Relaxed structures: P3121 GaPO4(0001) on P42/mnm SnO2(100)

4 cells of GaPO4(0001) on 5 of SnO2(100), with [1-210] along [010]; the film is strained by −1.9% and −4.5% in the plane and +2.1% along its normal. The learned potential PET-MAD placed the film on the substrate, for up to three pairs of terminations. DFT then relaxed up to 6 Å on each side of the interface, with the rest of the substrate held and the rest of the film rigid, and the same atoms of each slab alone.

The interface (24 Ga, 176 O, 24 P and 40 Sn atoms), relaxed in r2SCAN+rVV10:
264
Lattice="0 4.7519 0 -16.0241 0 0 0 0 56" pbc="T T F"
O -12.82 1.725 7.423
O -9.615 1.725 7.423
O -6.41 1.725 7.423
O -3.206 1.725 7.423
O -0.001 1.725 7.423
Sn -14.423 2.321 8.458
Sn -11.218 2.321 8.458
Sn -8.013 2.321 8.458
Sn -4.808 2.321 8.458
Sn -1.603 2.321 8.458
O -12.819 3.425 9.317
O -9.614 3.425 9.317
O -6.41 3.425 9.317
O -3.205 3.425 9.317
O 0 3.425 9.317
O -14.423 0.973 9.975
O -11.218 0.973 9.975
O -8.013 0.973 9.975
O -4.809 0.973 9.975
O -1.604 0.973 9.975
Sn -12.821 0.005 10.859
Sn -9.616 0.005 10.859
Sn -6.411 0.005 10.859
Sn -3.206 0.005 10.859
Sn -0.001 0.005 10.859
O -14.423 3.822 11.767
O -11.218 3.822 11.767
O -8.013 3.822 11.767
O -4.809 3.822 11.767
O -1.604 3.822 11.767
O -12.819 1.451 12.319
O -9.614 1.451 12.319
O -6.41 1.451 12.319
O -3.205 1.451 12.319
O 0 1.451 12.319
Sn -14.422 2.376 13.231
Sn -11.217 2.376 13.231
Sn -8.012 2.376 13.231
Sn -4.807 2.376 13.231
Sn -1.602 2.376 13.231
O -12.819 3.3 14.155
O -9.614 3.3 14.155
O -6.41 3.3 14.155
O -3.205 3.3 14.155
O 0 3.3 14.155
O -14.422 0.923 14.684
O -11.217 0.923 14.684
O -8.012 0.923 14.684
O -4.807 0.923 14.684
O -1.602 0.923 14.684
Sn -12.819 0 15.607
Sn -9.614 0 15.607
Sn -6.41 0 15.607
Sn -3.205 0 15.607
Sn 0 0 15.607
O -14.422 3.828 16.531
O -11.217 3.828 16.531
O -8.012 3.828 16.531
O -4.807 3.828 16.531
O -1.602 3.828 16.531
O -12.819 1.452 17.06
O -9.614 1.452 17.06
O -6.41 1.452 17.06
O -3.205 1.452 17.06
O 0 1.452 17.06
Sn -14.422 2.376 17.983
Sn -11.217 2.376 17.983
Sn -8.012 2.376 17.983
Sn -4.807 2.376 17.983
Sn -1.602 2.376 17.983
O -12.819 3.3 18.907
O -9.614 3.3 18.907
O -6.41 3.3 18.907
O -3.205 3.3 18.907
O 0 3.3 18.907
O -14.422 0.923 19.436
O -11.217 0.923 19.436
O -8.012 0.923 19.436
O -4.807 0.923 19.436
O -1.602 0.923 19.436
Sn -12.819 0 20.359
Sn -9.614 0 20.359
Sn -6.41 0 20.359
Sn -3.205 0 20.359
Sn 0 0 20.359
O -14.417 3.781 21.18
O -8.008 3.801 21.243
O -1.617 3.787 21.225
O -11.216 3.806 21.27
O -4.801 3.809 21.252
O -12.777 1.436 21.824
O -3.212 1.443 21.821
O -0.008 1.318 21.932
O -9.632 1.43 21.876
O -6.408 1.391 21.899
Sn -14.361 2.383 22.65
Sn -8.031 2.387 22.739
Sn -4.796 2.407 22.744
Sn -1.639 2.382 22.714
Sn -11.227 2.435 22.834
O -15.995 3.38 23.34
O -6.409 3.402 23.538
O -12.889 3.445 23.57
O -9.581 3.417 23.593
O -3.192 3.401 23.608
O -1.688 1.039 24.32
O -14.35 1.108 24.264
O -4.695 1.104 24.313
O -11.257 1.051 24.352
O -8.047 1.109 24.391
Sn -16.004 0.074 24.684
Sn -6.339 0.102 24.957
Sn -9.743 4.682 25.197
Sn -3.168 4.552 25.318
Sn -12.851 4.705 25.296
O -1.299 3.528 25.617
O -11.316 3.588 25.801
O -7.915 3.855 25.843
O -14.69 3.883 25.892
O -4.93 3.925 26.016
Ga -0.061 3.147 26.947
O -12.945 1.125 27.06
O -2.527 0.385 27.154
O -9.949 0.588 27.176
O -15.406 1.492 27.183
O -6.492 1.603 27.212
Ga -7.512 3.141 27.402
P -14.057 1.561 28.006
O -4.161 1.782 28.391
O -0.643 3.994 28.402
P -1.934 0.08 28.53
P -5.6 1.944 28.504
O -13.883 3.019 28.518
O -8.747 3.618 28.575
P -9.872 4.681 28.558
O -6.041 3.499 28.668
O -1.508 1.405 29.152
O -11.022 3.837 29.213
O -14.21 0.783 29.287
O -9.523 1.077 29.487
O -2.861 4.049 29.494
O -6.388 1.333 29.673
Ga -14.198 3.953 30.129
Ga -10.478 2.403 30.313
Ga -2.49 2.429 30.289
Ga -6.323 4.405 30.315
O -15.832 3.823 30.935
O -11.983 1.601 30.973
O -3.944 1.613 31.022
O -7.9 3.904 30.997
O -13.295 4.394 31.704
O -9.45 2.212 31.832
O -1.431 2.204 31.807
O -5.282 4.416 31.785
P -12.211 0.635 32.155
P -4.169 0.654 32.181
P -8.206 3.01 32.2
P -0.189 3.007 32.179
O -15.011 2.125 32.54
O -6.999 2.125 32.54
O -11.005 4.501 32.54
O -2.993 4.501 32.54
O -12.488 1.474 33.43
O -4.476 1.474 33.43
O -8.482 3.85 33.43
O -0.47 3.85 33.43
Ga -14.027 2.173 34.078
Ga -6.015 2.173 34.078
Ga -10.021 4.549 34.078
Ga -2.009 4.549 34.078
O -9.816 1.481 34.723
O -1.804 1.481 34.723
O -13.822 3.857 34.723
O -5.81 3.857 34.723
O -14.592 1.284 35.576
O -6.58 1.284 35.576
O -10.586 3.659 35.576
O -2.574 3.659 35.576
P -10.413 2.186 35.938
P -2.401 2.186 35.938
P -14.419 4.562 35.938
P -6.407 4.562 35.938
O -11.79 1.633 36.317
O -3.777 1.633 36.317
O -15.796 4.008 36.317
O -7.784 4.008 36.317
O -9.5 1.99 37.158
O -1.488 1.99 37.158
O -13.506 4.366 37.158
O -5.494 4.366 37.158
Ga -12.206 0.681 37.827
Ga -4.193 0.681 37.827
Ga -8.2 3.057 37.827
Ga -0.187 3.057 37.827
O -14.908 1.983 38.481
O -6.896 1.983 38.481
O -10.902 4.359 38.481
O -2.89 4.359 38.481
O -12.628 1.628 39.339
O -4.616 1.628 39.339
O -8.622 4.004 39.339
O -0.61 4.004 39.339
P -14.005 2.184 39.709
P -5.993 2.184 39.709
P -9.999 4.56 39.709
P -1.987 4.56 39.709
O -9.802 1.276 40.087
O -1.79 1.276 40.087
O -13.808 3.652 40.087
O -5.796 3.652 40.087
O -14.632 1.482 40.913
O -6.62 1.482 40.913
O -10.626 3.858 40.913
O -2.614 3.858 40.913
Ga -10.387 2.182 41.568
Ga -2.375 2.182 41.568
Ga -14.393 4.558 41.568
Ga -6.381 4.558 41.568
O -11.927 1.51 42.235
O -3.915 1.51 42.235
O -15.933 3.885 42.235
O -7.921 3.885 42.235
O -9.389 2.107 43.096
O -1.377 2.107 43.096
O -13.396 4.483 43.096
O -5.383 4.483 43.096
P -12.206 0.626 43.454
P -4.194 0.626 43.454
P -8.2 3.002 43.454
P -0.188 3.002 43.454
O -15.058 2.107 43.867
O -7.046 2.107 43.867
O -11.036 4.493 43.929
O -3.024 4.493 43.929
O -12.53 1.568 44.592
O -4.518 1.568 44.592
O -8.484 3.902 44.685
O -0.472 3.902 44.685
Ga -14.04 2.133 45.444
Ga -6.028 2.133 45.444
Ga -9.919 4.702 45.377
Ga -1.907 4.702 45.377
O -9.889 1.679 46.032
O -1.877 1.679 46.032
O -13.856 3.841 46.045
O -5.844 3.841 46.045
O -14.876 1.196 46.755
O -6.864 1.196 46.755
O -12.27 1.788 46.969
O -4.258 1.788 46.969
O -10.769 3.802 47.023
O -2.757 3.802 47.023
P -10.797 2.222 47.144
P -2.785 2.222 47.144
P -14.695 4.481 47.207
P -6.683 4.481 47.207
O -15.967 3.847 47.588
O -7.955 3.847 47.588
Ga -11.999 0.279 48.054
Ga -3.987 0.279 48.054
O -13.627 4.451 48.448
O -5.615 4.451 48.448
O -10.535 1.526 48.507
O -2.523 1.526 48.507

The strained slab of P3121 GaPO4(0001) alone (24 Ga, 96 O and 24 P atoms), relaxed in r2SCAN+rVV10:
144
Lattice="0 4.7519 0 -16.0241 0 0 0 0 34.56" pbc="T T F"
O -0.687 3.349 6.332
O -8.7 3.351 6.333
O -13.569 2.152 6.621
O -5.559 2.153 6.622
Ga -15.362 2.131 7.024
Ga -7.351 2.133 7.024
O -8.641 0.914 7.483
O -0.627 0.912 7.482
P -8.745 4.148 7.653
P -0.732 4.146 7.653
O -11.468 1.579 8.028
O -3.457 1.578 8.028
P -12.901 2.087 8.055
P -4.89 2.088 8.055
O -15.411 3.604 8.255
O -7.399 3.606 8.255
O -9.915 3.859 8.583
O -1.903 3.858 8.582
O -12.829 3.467 8.728
O -4.818 3.468 8.728
O -14.019 1.266 8.791
O -6.007 1.268 8.792
Ga -10.502 2.384 9.568
Ga -2.49 2.384 9.567
Ga -14.177 4.374 9.665
Ga -6.166 4.375 9.665
O -11.816 1.653 10.582
O -3.804 1.653 10.582
O -15.723 4.167 10.64
O -7.711 4.167 10.64
O -9.245 2.263 10.954
O -1.233 2.263 10.954
O -13.286 4.516 11.257
O -5.274 4.516 11.257
P -8.124 3.096 11.639
P -0.112 3.096 11.639
P -12.158 0.668 11.697
P -4.146 0.668 11.697
O -15.014 2.108 12.055
O -7.002 2.108 12.055
O -11.008 4.484 12.055
O -2.996 4.484 12.055
O -12.491 1.457 12.944
O -4.479 1.457 12.944
O -8.485 3.833 12.944
O -0.472 3.833 12.944
Ga -14.03 2.156 13.593
Ga -6.018 2.156 13.593
Ga -10.024 4.532 13.593
Ga -2.012 4.532 13.593
O -9.819 1.464 14.238
O -1.807 1.464 14.238
O -13.825 3.84 14.238
O -5.813 3.84 14.238
O -14.595 1.267 15.091
O -6.583 1.267 15.091
O -10.589 3.643 15.091
O -2.576 3.643 15.091
P -10.416 2.17 15.453
P -2.404 2.17 15.453
P -14.422 4.546 15.453
P -6.41 4.546 15.453
O -11.792 1.616 15.832
O -3.78 1.616 15.832
O -15.798 3.992 15.832
O -7.786 3.992 15.832
O -9.502 1.974 16.673
O -1.49 1.974 16.673
O -13.508 4.35 16.673
O -5.496 4.35 16.673
Ga -12.208 0.665 17.342
Ga -4.196 0.665 17.342
Ga -8.202 3.041 17.342
Ga -0.19 3.041 17.342
O -14.911 1.966 17.996
O -6.899 1.966 17.996
O -10.905 4.342 17.996
O -2.893 4.342 17.996
O -12.631 1.612 18.854
O -4.619 1.612 18.854
O -8.625 3.988 18.854
O -0.613 3.988 18.854
P -14.008 2.167 19.224
P -5.996 2.167 19.224
P -10.002 4.543 19.224
P -1.99 4.543 19.224
O -9.805 1.259 19.602
O -1.793 1.259 19.602
O -13.811 3.635 19.602
O -5.799 3.635 19.602
O -14.634 1.466 20.428
O -6.622 1.466 20.428
O -10.629 3.842 20.428
O -2.616 3.842 20.428
Ga -10.39 2.165 21.082
Ga -2.378 2.165 21.082
Ga -14.396 4.541 21.082
Ga -6.384 4.541 21.082
O -11.93 1.493 21.75
O -3.918 1.493 21.75
O -15.936 3.869 21.75
O -7.924 3.869 21.75
O -9.392 2.091 22.611
O -1.38 2.091 22.611
O -13.398 4.467 22.611
O -5.386 4.467 22.611
P -12.209 0.61 22.968
P -4.197 0.61 22.968
P -8.203 2.986 22.968
P -0.191 2.986 22.968
O -15.061 2.091 23.381
O -7.049 2.091 23.381
O -11.039 4.476 23.444
O -3.027 4.476 23.444
O -12.533 1.552 24.106
O -4.521 1.552 24.106
O -8.486 3.885 24.2
O -0.474 3.885 24.2
Ga -9.922 4.685 24.892
Ga -1.909 4.685 24.892
Ga -14.043 2.116 24.959
Ga -6.031 2.116 24.959
O -9.892 1.662 25.547
O -1.88 1.662 25.547
O -13.859 3.824 25.56
O -5.847 3.824 25.56
O -14.878 1.18 26.27
O -6.866 1.18 26.27
O -12.273 1.772 26.484
O -4.261 1.772 26.484
O -10.772 3.785 26.538
O -2.76 3.785 26.538
P -10.8 2.206 26.658
P -2.788 2.206 26.658
P -14.698 4.464 26.721
P -6.686 4.464 26.721
O -15.97 3.831 27.102
O -7.958 3.831 27.102
Ga -12.002 0.263 27.569
Ga -3.99 0.263 27.569
O -10.538 1.509 28.021
O -2.526 1.509 28.021
O -13.63 4.435 27.963
O -5.618 4.435 27.963
